Relaxed structures: Pnma LaGaO3(110) on R-3 NaBiO3(0001)

1 cell of LaGaO3(110) on 2 of NaBiO3(0001), with [001] along [1-210]; the film is strained by +1.6% and +1.2% in the plane and −0.8% along its normal. The learned potential PET-MAD placed the film on the substrate, for up to three pairs of terminations. DFT then relaxed up to 6 Å on each side of the interface, with the rest of the substrate held and the rest of the film rigid, and the same atoms of each slab alone.

The interface (16 Bi, 18 Ga, 18 La, 16 Na and 102 O atoms), relaxed in r2SCAN+rVV10:
170
Lattice="5.579 0 0 0 9.6631 0 0 0 56" pbc="T T F"
Na 2.788 4.829 7.27
Na 5.578 9.661 7.27
O 3.466 0.036 7.998
O 1.089 1.809 7.998
O 3.814 2.981 7.998
O 0.677 4.868 7.998
O 3.879 6.64 7.998
O 1.025 7.812 7.998
Bi 0.001 3.22 9.093
Bi 2.79 8.052 9.093
Bi 2.79 1.61 9.264
Bi 0.001 6.442 9.264
O 4.574 1.847 10.368
O 1.691 3.036 10.369
O 4.895 4.776 10.37
O 1.785 6.679 10.368
O 4.48 7.868 10.369
O 2.106 9.608 10.37
Na 2.788 4.83 11.387
Na 5.578 9.662 11.387
Na 0 3.221 12.258
Na 2.79 8.053 12.258
O 3.917 0.163 13.251
O 0.973 1.358 13.251
O 3.479 3.311 13.251
O 1.127 4.995 13.251
O 3.762 6.189 13.251
O 0.69 8.142 13.251
Bi 2.79 1.611 14.261
Bi 0 6.442 14.261
Bi 0 0 14.612
Bi 2.79 4.832 14.612
O 1.817 0.253 15.623
O 4.452 1.447 15.623
O 2.1 3.132 15.623
O 4.606 5.084 15.623
O 1.662 6.279 15.623
O 4.889 7.963 15.623
Na 0 3.221 16.615
Na 2.79 8.053 16.615
Na 2.79 1.611 17.469
Na 0 6.442 17.469
O 0.69 1.7 18.461
O 3.917 3.385 18.461
O 0.973 4.579 18.461
O 3.479 6.531 18.461
O 1.127 8.216 18.461
O 3.762 9.41 18.461
Bi 0 0 19.472
Bi 2.79 4.832 19.472
Bi 0 3.221 19.822
Bi 2.79 8.053 19.822
O 4.889 1.521 20.833
O 1.817 3.474 20.833
O 4.452 4.668 20.833
O 2.1 6.353 20.833
O 4.606 8.306 20.833
O 1.662 9.5 20.833
Na 2.788 1.619 21.813
Na 0 6.437 21.819
Na 0.005 0.015 22.682
Na 2.792 4.804 22.7
O 3.465 0.061 23.64
O 1.104 1.784 23.707
O 3.783 2.977 23.71
O 3.946 6.604 23.673
O 0.964 7.784 23.678
O 0.709 4.872 23.758
Bi 2.797 8.034 24.651
Bi 5.564 3.203 24.82
Bi 2.783 1.587 24.999
Bi 0.02 6.425 25.042
O 4.555 1.83 26.042
O 1.867 6.684 26.018
O 2.152 9.524 26.043
O 1.653 2.926 26.114
O 4.875 4.801 26.107
O 4.452 7.864 26.069
Na 0.056 0.069 26.98
Na 2.671 4.7 26.955
La 3.075 7.977 28.294
O 4.049 0.464 28.569
O 0.76 8.132 28.675
O 2.205 5.748 28.868
Ga 0.617 6.466 29.684
Ga 3.262 1.499 29.803
O 4.375 7.326 30.308
O 2.046 2.701 30.482
La 0.277 9.509 30.599
O 0.023 4.893 30.656
O 4.729 2.04 30.834
La 3.203 4.935 30.808
O 2.682 9.662 30.84
O 1.619 7.124 31.15
Ga 0.447 3.212 31.648
Ga 3.179 8.025 31.844
O 4.739 8.949 32.627
O 1.722 4.261 32.808
O 0.82 1.62 32.944
La 3.213 1.563 32.907
O 3.6 6.387 32.902
O 4.519 3.701 32.976
La 0.432 6.421 33.07
O 1.978 8.671 33.273
Ga 3.23 4.786 34.019
Ga 0.439 9.62 34.016
O 4.472 0.91 34.862
La 0.404 3.101 35.047
O 1.974 5.904 35.098
O 0.038 7.97 35.097
O 2.826 3.199 35.185
O 4.76 5.271 35.191
La 3.195 8.071 35.239
O 1.68 0.602 35.425
Ga 3.219 1.559 36.254
Ga 0.429 6.391 36.256
O 4.757 2.515 37.088
La 3.243 4.711 37.272
O 1.673 7.51 37.325
O 3.611 9.579 37.32
O 0.823 4.807 37.409
O 4.466 6.88 37.414
La 0.455 0.018 37.465
O 1.97 2.212 37.648
Ga 0.43 3.167 38.478
Ga 3.22 8 38.479
O 4.472 4.128 39.31
O 0.038 1.525 39.545
La 0.404 6.319 39.495
O 1.974 9.122 39.546
O 2.826 6.417 39.633
O 4.76 8.489 39.639
La 3.195 1.625 39.687
O 1.68 3.819 39.872
Ga 3.219 4.777 40.701
Ga 0.429 9.608 40.703
O 4.757 5.733 41.536
La 3.243 7.929 41.72
O 1.673 1.064 41.773
O 3.611 3.134 41.768
O 4.466 0.434 41.862
La 0.455 3.236 41.912
O 0.823 8.025 41.856
O 1.97 5.429 42.096
Ga 3.22 1.554 42.926
Ga 0.43 6.385 42.925
O 4.457 7.289 43.708
La 0.431 9.606 43.887
O 1.938 2.661 44.011
O 0.058 4.739 44.041
O 2.845 9.619 44.016
O 4.747 2.069 44.114
La 3.219 4.775 44.083
O 1.703 7.043 44.285
Ga 3.233 7.998 45.064
Ga 0.424 3.137 45.328
O 4.815 8.868 45.782
La 3.254 1.386 46.18
O 1.679 4.348 46.247
O 3.647 6.4 46.209
O 0.833 1.447 46.312
O 4.367 3.637 46.346
La 0.499 6.51 46.265
O 2.069 8.662 46.535
Ga 3.223 4.779 47.237
Ga 0.209 9.554 47.273
O 4.176 0.505 48.085
O 0.179 7.884 48.207
La 3.366 7.888 48.394
O 3.062 5.665 48.755

The strained slab of Pnma LaGaO3(110) alone (18 Ga, 18 La and 54 O atoms), relaxed in r2SCAN+rVV10:
90
Lattice="5.579 0 0 0 9.6631 0 0 0 33.6" pbc="T T F"
O 3.371 0.669 6.539
La 3.068 8.114 6.824
O 0.697 8.179 7.087
O 2.197 5.864 7.207
Ga 0.606 6.499 8.032
Ga 3.207 1.565 8.052
O 4.364 7.336 8.702
O 2.047 2.7 8.931
O 4.742 2.019 9.038
O 0.01 4.915 8.993
La 0.372 9.539 9.018
La 3.166 4.962 9.085
O 2.796 9.626 9.098
O 1.611 7.159 9.511
Ga 0.42 3.227 9.963
Ga 3.204 8.019 10.21
O 4.754 8.95 10.981
O 0.796 1.608 11.239
La 3.211 1.567 11.199
O 1.691 4.281 11.159
O 3.592 6.387 11.247
O 4.501 3.68 11.28
La 0.419 6.414 11.401
O 1.995 8.733 11.585
Ga 3.213 4.786 12.338
Ga 0.431 9.632 12.363
O 4.466 0.921 13.19
La 0.398 3.112 13.374
O 1.968 5.915 13.426
O 0.031 7.981 13.424
O 2.82 3.21 13.512
O 4.753 5.282 13.519
La 3.188 8.081 13.567
O 1.673 0.612 13.752
Ga 3.213 1.57 14.581
Ga 0.423 6.401 14.583
O 4.751 2.526 15.416
La 3.237 4.721 15.6
O 3.605 9.59 15.647
O 0.816 4.818 15.736
O 4.46 6.89 15.742
O 1.667 7.52 15.652
La 0.448 0.029 15.792
O 1.963 2.222 15.975
Ga 0.424 3.178 16.805
Ga 3.213 8.01 16.806
O 4.466 4.138 17.637
La 0.398 6.329 17.822
O 0.031 1.536 17.872
O 1.968 9.132 17.873
La 3.188 1.636 18.014
O 2.82 6.428 17.96
O 4.753 8.5 17.966
O 1.673 3.83 18.2
Ga 3.213 4.788 19.028
Ga 0.423 9.619 19.03
O 4.751 5.743 19.863
La 3.237 7.939 20.047
O 1.667 1.075 20.1
O 3.605 3.144 20.095
O 4.46 0.445 20.189
La 0.448 3.246 20.239
O 0.816 8.035 20.183
O 1.963 5.44 20.423
Ga 3.213 1.565 21.254
Ga 0.424 6.396 21.253
O 4.45 7.3 22.035
La 0.425 9.616 22.214
O 1.931 2.671 22.338
O 2.839 9.63 22.343
O 4.741 2.08 22.442
O 0.051 4.75 22.369
La 3.212 4.785 22.411
O 1.696 7.054 22.612
Ga 3.226 8.008 23.391
Ga 0.418 3.147 23.655
O 4.809 8.879 24.109
La 3.248 1.397 24.507
O 3.641 6.411 24.536
O 0.827 1.457 24.64
O 1.673 4.358 24.574
La 0.492 6.521 24.592
O 4.36 3.648 24.673
O 2.063 8.672 24.863
Ga 3.217 4.789 25.564
Ga 0.203 9.565 25.601
O 4.17 0.515 26.413
O 0.173 7.894 26.534
La 3.36 7.899 26.721
O 3.055 5.676 27.083

The interface (16 Bi, 18 Ga, 18 La, 16 Na and 102 O atoms), relaxed in r2SCAN+rVV10:
170
Lattice="5.579 0 0 0 9.6631 0 0 0 56" pbc="T T F"
Na 2.788 4.829 7.512
Na 5.578 9.661 7.512
O 3.466 0.036 8.24
O 1.089 1.809 8.241
O 3.814 2.981 8.24
O 0.677 4.868 8.24
O 3.879 6.64 8.241
O 1.025 7.812 8.24
Bi 0.001 3.22 9.335
Bi 2.79 8.052 9.335
Bi 2.79 1.61 9.506
Bi 0.001 6.442 9.506
O 4.574 1.847 10.611
O 1.691 3.036 10.611
O 4.895 4.776 10.612
O 1.785 6.679 10.611
O 4.48 7.868 10.611
O 2.106 9.608 10.612
Na 2.788 4.83 11.629
Na 5.578 9.662 11.629
Na 0 3.221 12.501
Na 2.79 8.053 12.501
O 3.917 0.163 13.493
O 0.973 1.358 13.493
O 3.479 3.311 13.493
O 1.127 4.995 13.493
O 3.762 6.189 13.493
O 0.69 8.142 13.493
Bi 2.79 1.611 14.504
Bi 0 6.442 14.504
Bi 0 0 14.854
Bi 2.79 4.832 14.854
O 1.817 0.253 15.865
O 4.452 1.447 15.865
O 2.1 3.132 15.865
O 4.606 5.084 15.865
O 1.662 6.279 15.865
O 4.889 7.963 15.865
Na 0 3.221 16.857
Na 2.79 8.053 16.857
Na 2.79 1.611 17.711
Na 0 6.442 17.711
O 0.69 1.7 18.703
O 3.917 3.385 18.703
O 0.973 4.579 18.703
O 3.479 6.531 18.703
O 1.127 8.216 18.703
O 3.762 9.41 18.703
Bi 0 0 19.714
Bi 2.79 4.832 19.714
Bi 0 3.221 20.065
Bi 2.79 8.053 20.065
O 4.889 1.521 21.075
O 1.817 3.474 21.075
O 4.452 4.668 21.075
O 2.1 6.353 21.075
O 4.606 8.306 21.075
O 1.662 9.5 21.075
Na 2.792 1.616 22.062
Na 5.578 6.431 22.073
Na 0.002 0.025 22.933
Na 2.798 4.791 22.936
O 3.463 0.056 23.905
O 1.145 1.784 23.941
O 3.815 2.966 23.942
O 3.905 6.582 23.934
O 0.946 7.796 23.948
O 0.717 4.909 23.974
Bi 2.775 8.035 24.916
Bi 0.033 3.209 25.024
Bi 2.815 1.592 25.256
Bi 5.57 6.43 25.294
O 4.603 1.835 26.27
O 1.722 2.992 26.323
O 4.961 4.757 26.328
O 1.81 6.702 26.324
O 4.39 7.861 26.297
O 2.103 9.543 26.3
Na 2.885 4.765 27.09
Na 5.475 0.016 27.219
La 2.724 7.997 28.577
O 3.878 0.453 28.845
O 0.38 7.99 28.804
O 3.714 5.906 28.887
Ga 5.34 6.492 29.762
Ga 2.847 1.459 29.933
O 1.509 2.632 30.374
La 2.837 4.756 30.847
O 5.275 4.869 30.878
O 1.54 6.77 30.862
O 4.295 7.567 30.948
O 2.234 9.576 30.863
La 5.449 9.627 30.859
O 4.155 2.183 31.078
Ga 0.073 3.164 31.813
Ga 2.701 7.984 31.949
O 1.489 4.084 32.806
O 0.411 1.52 32.944
La 0.015 6.283 32.968
O 3.962 9.163 33.034
O 3.139 6.387 33.091
O 1.194 8.424 33.109
La 2.812 1.644 33.177
O 4.286 3.818 33.263
Ga 5.564 9.606 34.128
Ga 2.784 4.77 34.164
O 1.252 5.738 34.982
O 4.333 1.069 35.218
O 2.396 3.135 35.217
La 2.763 7.929 35.167
O 1.539 0.436 35.312
O 5.185 8.027 35.305
La 5.553 3.236 35.359
O 4.038 5.429 35.545
Ga 2.788 1.555 36.376
Ga 5.578 6.387 36.374
O 1.537 7.343 37.208
O 4.032 2.675 37.445
O 0.391 4.744 37.44
La 0.023 9.539 37.392
O 1.246 2.045 37.534
O 3.181 9.635 37.529
La 2.814 4.846 37.585
O 4.329 7.04 37.768
Ga 5.578 3.164 38.599
Ga 2.789 7.995 38.598
O 1.252 8.956 39.43
La 2.763 1.484 39.615
O 4.333 4.287 39.666
O 2.396 6.353 39.665
O 5.185 1.582 39.753
O 1.539 3.654 39.759
La 5.553 6.453 39.807
O 4.038 8.647 39.992
Ga 2.788 4.773 40.823
Ga 5.578 9.605 40.821
O 1.537 0.897 41.656
La 0.023 3.093 41.84
O 4.032 5.892 41.893
O 0.391 7.962 41.888
O 3.181 3.189 41.976
O 1.246 5.262 41.982
La 2.814 8.064 42.032
O 4.329 0.594 42.216
Ga 2.789 1.55 43.045
Ga 5.578 6.382 43.046
O 1.274 2.518 43.926
La 2.763 4.678 44.004
O 4.366 7.573 44.042
O 2.405 9.593 44.087
La 5.542 0.039 44.244
O 1.603 6.82 44.177
O 5.178 4.818 44.261
O 4.072 2.248 44.398
Ga 2.86 8.01 45.204
Ga 5.518 3.172 45.37
O 1.478 4.126 46.119
O 0.294 1.46 46.317
O 3.389 6.453 46.333
O 1.272 8.389 46.294
O 3.982 9.211 46.303
La 2.757 1.611 46.411
La 0.172 6.308 46.392
O 4.143 3.735 46.825
Ga 2.788 4.887 47.259
Ga 0.276 9.562 47.465
O 1.912 0.457 48.298
O 1.774 5.883 48.362
La 2.891 8.048 48.395
O 5.157 8.223 48.514

The strained slab of Pnma LaGaO3(110) alone (18 Ga, 18 La and 54 O atoms), relaxed in r2SCAN+rVV10:
90
Lattice="5.579 0 0 0 9.6631 0 0 0 33.6" pbc="T T F"
O 0.418 7.803 6.916
O 3.778 0.42 7.021
La 2.696 7.933 6.975
O 3.694 5.881 7.098
Ga 5.322 6.425 7.947
Ga 2.791 1.424 8.135
O 1.435 2.57 8.573
La 2.817 4.688 8.969
La 5.42 9.653 8.992
O 5.274 4.846 9.082
O 1.582 6.747 9.081
O 4.303 7.586 9.111
O 2.198 9.523 9.066
O 4.106 2.177 9.271
Ga 0.056 3.141 10.031
Ga 2.718 7.954 10.187
O 1.512 4.06 10.991
O 0.404 1.487 11.123
La 0.032 6.266 11.163
O 3.971 9.153 11.219
O 3.175 6.375 11.304
O 1.212 8.393 11.339
La 2.806 1.624 11.388
O 4.307 3.787 11.473
Ga 5.568 9.583 12.321
Ga 2.795 4.754 12.356
O 1.257 5.722 13.184
O 4.338 1.053 13.42
O 2.402 3.119 13.418
La 2.768 7.913 13.368
O 1.545 0.42 13.513
O 5.191 8.011 13.507
La 5.559 3.22 13.56
O 4.044 5.414 13.746
Ga 2.793 1.54 14.577
Ga 0.004 6.371 14.575
O 1.542 7.327 15.409
O 4.037 2.659 15.646
O 0.396 4.728 15.641
La 0.029 9.523 15.593
O 1.252 2.029 15.736
O 3.187 9.619 15.73
La 2.819 4.83 15.786
O 4.334 7.024 15.969
Ga 0.005 3.149 16.8
Ga 2.795 7.979 16.799
O 1.257 8.94 17.631
La 2.768 1.468 17.816
O 4.338 4.271 17.867
O 2.402 6.337 17.866
O 5.191 1.566 17.954
O 1.545 3.638 17.96
La 5.559 6.437 18.008
O 4.044 8.631 18.194
Ga 2.793 4.757 19.024
Ga 0.004 9.589 19.022
O 1.542 0.882 19.857
La 0.029 3.078 20.041
O 4.037 5.876 20.094
O 0.396 7.946 20.089
O 3.187 3.174 20.177
O 1.252 5.246 20.183
La 2.819 8.048 20.233
O 4.334 0.578 20.417
Ga 2.795 1.534 21.247
Ga 0.005 6.366 21.247
O 1.28 2.503 22.127
La 2.768 4.662 22.205
O 4.372 7.558 22.243
O 2.411 9.577 22.288
La 5.548 0.023 22.445
O 1.609 6.804 22.378
O 5.183 4.802 22.463
O 4.078 2.232 22.599
Ga 2.865 7.994 23.406
Ga 5.523 3.156 23.571
O 1.483 4.11 24.32
O 0.3 1.444 24.518
O 3.395 6.437 24.535
O 1.278 8.373 24.496
O 3.987 9.195 24.505
La 2.762 1.595 24.612
La 0.177 6.293 24.593
O 4.149 3.719 25.026
Ga 2.793 4.871 25.46
Ga 0.281 9.546 25.666
O 1.918 0.442 26.499
O 1.779 5.867 26.564
La 2.896 8.032 26.597
O 5.162 8.207 26.716

The interface (16 Bi, 18 Ga, 18 La, 16 Na and 102 O atoms), relaxed in r2SCAN+rVV10:
170
Lattice="5.579 0 0 0 9.6631 0 0 0 56" pbc="T T F"
Na 2.788 4.829 7.458
Na 5.578 9.661 7.458
O 3.466 0.036 8.186
O 1.089 1.809 8.187
O 3.814 2.981 8.186
O 0.677 4.868 8.186
O 3.879 6.64 8.187
O 1.025 7.812 8.186
Bi 0.001 3.22 9.281
Bi 2.79 8.052 9.281
Bi 2.79 1.61 9.452
Bi 0.001 6.442 9.452
O 4.574 1.847 10.557
O 1.691 3.036 10.557
O 4.895 4.776 10.558
O 1.785 6.679 10.557
O 4.48 7.868 10.557
O 2.106 9.608 10.558
Na 2.788 4.83 11.575
Na 5.578 9.662 11.575
Na 0 3.221 12.447
Na 2.79 8.053 12.447
O 3.917 0.163 13.439
O 0.973 1.358 13.439
O 3.479 3.311 13.439
O 1.127 4.995 13.439
O 3.762 6.189 13.439
O 0.69 8.142 13.439
Bi 2.79 1.611 14.45
Bi 0 6.442 14.45
Bi 0 0 14.8
Bi 2.79 4.832 14.8
O 1.817 0.253 15.811
O 4.452 1.447 15.811
O 2.1 3.132 15.811
O 4.606 5.084 15.811
O 1.662 6.279 15.811
O 4.889 7.963 15.811
Na 0 3.221 16.803
Na 2.79 8.053 16.803
Na 2.79 1.611 17.657
Na 0 6.442 17.657
O 0.69 1.7 18.649
O 3.917 3.385 18.649
O 0.973 4.579 18.649
O 3.479 6.531 18.649
O 1.127 8.216 18.649
O 3.762 9.41 18.649
Bi 0 0 19.66
Bi 2.79 4.832 19.66
Bi 0 3.221 20.01
Bi 2.79 8.053 20.01
O 4.889 1.521 21.021
O 1.817 3.474 21.021
O 4.452 4.668 21.021
O 2.1 6.353 21.021
O 4.606 8.306 21.021
O 1.662 9.5 21.021
Na 2.792 1.618 22.008
Na 5.578 6.434 22.022
Na -0.001 0.031 22.879
Na 2.797 4.8 22.886
O 3.461 0.063 23.856
O 1.14 1.793 23.893
O 3.813 2.972 23.888
O 0.713 4.917 23.924
O 3.91 6.595 23.885
O 0.943 7.806 23.9
Bi 2.773 8.041 24.865
Bi 0.028 3.22 24.974
Bi 2.812 1.603 25.204
Bi 5.571 6.438 25.249
O 4.6 1.847 26.217
O 1.717 3 26.275
O 4.946 4.767 26.277
O 1.817 6.705 26.267
O 4.39 7.872 26.252
O 2.107 9.552 26.252
Na 5.492 0.026 27.143
Na 2.876 4.763 27.099
La 2.773 8.054 28.524
O 0.431 7.983 28.74
O 3.888 0.514 28.771
O 3.683 5.937 28.871
Ga 5.342 6.541 29.724
Ga 2.974 1.593 29.9
O 1.742 2.83 30.535
O 5.369 5.002 30.849
O 4.249 7.651 30.798
La 5.534 9.65 30.79
O 2.316 0.107 30.902
La 2.87 5 30.943
O 4.4 2.168 30.966
O 1.51 7.027 30.998
Ga 0.124 3.313 31.79
Ga 2.809 8.134 31.977
O 4.247 9.225 32.842
O 0.487 1.735 33.038
La 2.884 1.703 33.024
O 1.37 4.358 32.965
O 4.157 3.842 33.066
La 0.112 6.529 33.082
O 3.26 6.513 33.058
O 1.477 8.696 33.278
Ga 0.054 0.074 34.141
Ga 2.886 4.928 34.151
O 4.125 1.045 34.973
La 0.058 3.236 35.158
O 1.628 6.039 35.209
O 5.27 8.105 35.208
O 2.48 3.334 35.296
O 4.413 5.406 35.303
La 2.848 8.206 35.35
O 1.333 0.737 35.536
Ga 2.873 1.694 36.365
Ga 0.083 6.526 36.367
O 4.41 2.65 37.199
O 3.264 0.051 37.431
La 2.897 4.846 37.383
O 1.327 7.645 37.436
O 0.476 4.942 37.52
O 4.12 7.015 37.525
La 0.108 0.153 37.576
O 1.623 2.347 37.759
Ga 0.084 3.302 38.589
Ga 2.873 8.135 38.59
O 4.125 4.263 39.421
La 0.058 6.454 39.606
O 5.27 1.66 39.656
O 2.48 6.552 39.744
O 1.628 9.257 39.657
La 2.848 1.76 39.798
O 4.413 8.624 39.75
O 1.333 3.954 39.983
Ga 0.083 0.08 40.814
Ga 2.873 4.912 40.812
O 4.41 5.868 41.647
La 2.897 8.064 41.831
O 1.327 1.199 41.884
O 3.264 3.269 41.879
O 4.12 0.57 41.973
La 0.108 3.371 42.023
O 0.476 8.16 41.967
O 1.623 5.564 42.207
Ga 2.873 1.689 43.037
Ga 0.084 6.52 43.036
O 4.234 7.571 43.865
La 0.04 0.066 44.117
O 2.463 0.096 44.114
O 1.598 2.781 44.111
La 2.857 4.915 44.15
O 5.265 4.87 44.141
O 4.384 2.244 44.212
O 1.466 7.025 44.365
Ga 2.907 8.141 45.161
Ga 0.06 3.304 45.381
O 1.396 4.42 46.224
O 4.146 9.219 46.192
O 0.365 1.598 46.317
La 2.898 1.643 46.258
O 3.458 6.529 46.285
O 1.454 8.596 46.394
La 0.256 6.573 46.482
O 4.072 3.8 46.632
Ga 2.833 5.011 47.286
Ga 0.47 0.142 47.514
O 2.131 0.688 48.289
La 3.047 8.244 48.389
O 1.969 6.08 48.45
O 5.307 8.482 48.54

The strained slab of Pnma LaGaO3(110) alone (18 Ga, 18 La and 54 O atoms), relaxed in r2SCAN+rVV10:
90
Lattice="5.579 0 0 0 9.6631 0 0 0 33.6" pbc="T T F"
O 3.748 0.533 6.931
O 0.466 7.845 6.888
La 2.741 8.036 6.976
O 3.679 5.947 7.12
Ga 5.333 6.501 7.92
Ga 2.912 1.595 8.108
O 1.67 2.796 8.765
La 5.512 0.049 8.942
O 4.31 7.697 9.013
O 2.298 0.075 9.116
La 2.875 4.943 9.117
O 5.383 5.013 9.095
O 4.346 2.196 9.167
O 1.601 7.021 9.194
Ga 0.116 3.309 10.021
Ga 2.847 8.123 10.228
O 4.266 9.25 11.04
O 0.487 1.723 11.236
La 2.884 1.698 11.25
O 1.392 4.352 11.184
O 4.176 3.826 11.292
La 0.145 6.527 11.287
O 3.303 6.509 11.274
O 1.503 8.684 11.512
Ga 0.066 0.071 12.352
Ga 2.906 4.929 12.364
O 4.14 1.046 13.19
La 0.072 3.237 13.375
O 1.642 6.04 13.426
O 5.285 8.106 13.425
O 2.495 3.335 13.513
O 4.428 5.407 13.519
La 2.863 8.207 13.567
O 1.348 0.738 13.752
Ga 2.887 1.695 14.581
Ga 0.097 6.527 14.583
O 4.425 2.651 15.416
O 3.279 0.052 15.648
La 2.912 4.847 15.6
O 0.491 4.943 15.736
O 4.135 7.016 15.742
O 1.341 7.646 15.653
La 0.123 0.154 15.792
O 1.638 2.348 15.976
Ga 0.098 3.303 16.805
Ga 2.888 8.136 16.806
O 4.14 4.264 17.637
La 0.072 6.455 17.822
O 5.285 1.661 17.872
O 1.642 9.258 17.873
La 2.863 1.761 18.014
O 2.495 6.553 17.96
O 4.428 8.625 17.966
O 1.348 3.955 18.2
Ga 0.097 0.081 19.031
Ga 2.887 4.913 19.029
O 4.425 5.869 19.863
La 2.912 8.065 20.047
O 1.341 1.2 20.1
O 3.279 3.27 20.095
O 4.135 0.57 20.189
La 0.123 3.372 20.24
O 0.491 8.161 20.184
O 1.638 5.565 20.423
Ga 2.888 1.69 21.254
Ga 0.098 6.521 21.253
O 4.249 7.571 22.081
La 0.055 0.066 22.333
O 2.477 0.097 22.33
O 1.613 2.782 22.328
O 4.398 2.245 22.428
La 2.872 4.916 22.366
O 5.279 4.871 22.357
O 1.481 7.026 22.582
Ga 2.921 8.142 23.377
Ga 0.074 3.304 23.598
O 1.411 4.421 24.44
O 4.16 9.22 24.409
O 0.38 1.599 24.534
La 2.913 1.644 24.475
O 3.473 6.53 24.502
O 1.468 8.597 24.61
La 0.271 6.574 24.698
O 4.086 3.801 24.849
Ga 2.848 5.012 25.502
Ga 0.484 0.143 25.73
O 2.146 0.689 26.506
La 3.061 8.245 26.605
O 1.984 6.08 26.667
O 5.321 8.482 26.756
